Relaxed surfaces of BePt4S5 (I-4m2)

Miller indices refer to the conventional cell with roughly a = 3.5 Å, c = 29.3 Å. A slab's termination, or an adsorbate's site, needn't be the most stable one. Unless it was free, the lattice is the bulk crystal's, which may come from another functional.

A (001) slab (1 Be, 4 Pt and 5 S atoms), relaxed in r2SCAN with the first 4 atoms held:
10
Lattice="3.4971 0 0 0 3.4971 0 0 0 27.2549" pbc="T T F"
Pt 1.749 0 11.671
S 0 0 13.23
Be 0 1.749 14.392
S 1.749 1.749 15.555
S 0 0 7.12
Pt 0 1.749 8.613
S 0 0 10.153
Pt 1.749 0 17.125
S 1.749 1.749 18.617
Pt 0 1.749 19.9

A (105) slab (4 Be, 16 Pt and 20 S atoms), relaxed in r2SCAN with the first 20 atoms held:
40
Lattice="3.4971 0 0 -1.7486 16.9872 0 0 0 24.9388" pbc="T T F"
S 1.749 0.941 10.108
S 1.749 7.988 10.26
S 1.749 15.035 10.411
Pt 0 2.278 10.911
Pt 1.749 5.776 10.972
Pt 0 9.3 11.047
Be 0 16.032 11.009
Pt 1.749 12.798 11.108
S 1.749 3.569 11.686
S 1.749 10.607 11.832
S 0 16.128 13.107
S 1.749 6.188 13.258
S 1.749 13.235 13.41
Pt 0 0.478 13.909
Pt 1.749 3.977 13.97
Pt 0 7.5 14.046
Be 0 14.232 14.008
Pt 1.749 10.999 14.106
S 1.749 1.769 14.684
S 1.749 8.807 14.83
S 1.75 2.748 7.077
S 1.75 9.758 7.333
S 1.746 16.814 7.412
Be 1.747 0.867 7.935
Pt 0.001 4.013 7.982
Pt 1.748 7.632 8.085
Pt 0.001 11.055 8.151
Pt 1.748 14.706 8.209
S 1.749 5.342 8.679
S 1.749 12.424 8.824
S -0.001 14.387 16.091
S 1.748 4.389 16.28
S 1.748 11.409 16.521
Be -0.001 12.417 16.457
Pt 1.748 2.115 16.875
Pt 1.748 15.727 16.867
Pt -0.001 5.722 17.008
Pt 1.748 9.084 17.037
S 1.748 0.018 17.678
S 1.748 7.009 17.817

A (103) slab (4 Be, 16 Pt and 20 S atoms), relaxed in r2SCAN with the first 15 atoms held:
40
Lattice="3.4971 0 0 -1.7486 15.4806 0 0 0 26.6579" pbc="T T F"
Pt 1.749 0.254 11.018
S 0 1.689 11.535
Pt 1.749 12.264 11.627
S 1.749 7.352 11.716
Pt 0 8.819 12.245
S 0 4.573 12.574
S 1.749 10.237 12.755
Be 1.749 5.667 12.967
Pt 0 2.514 13.69
S 1.749 13.111 13.79
Pt 0 14.55 14.308
S 0 0.504 14.825
Pt 1.749 11.079 14.917
S 1.749 6.167 15.006
Pt 0 7.634 15.535
Pt 0 4.799 7.3
S 1.749 15.434 7.26
Pt 1.749 1.413 7.791
S 0 2.809 8.294
S 1.749 8.544 8.316
Pt 1.749 13.513 8.454
Pt 0 9.973 8.965
S 0 5.797 9.322
S 1.749 11.395 9.457
Be 1.749 6.979 9.629
Pt 0 3.714 10.405
S 1.749 14.287 10.546
S 0 3.385 15.861
S 1.749 9.052 15.991
Be 1.749 4.478 16.231
Pt 0 1.301 17.023
S 1.749 11.927 17.068
Pt 0 13.393 17.439
Pt 1.749 9.808 18.085
S 1.749 14.756 18.064
S 1.749 5.043 18.233
Pt 0 6.508 18.706
Be 1.749 3.145 18.979
S 0 2.186 19.243
S 1.749 7.908 19.267
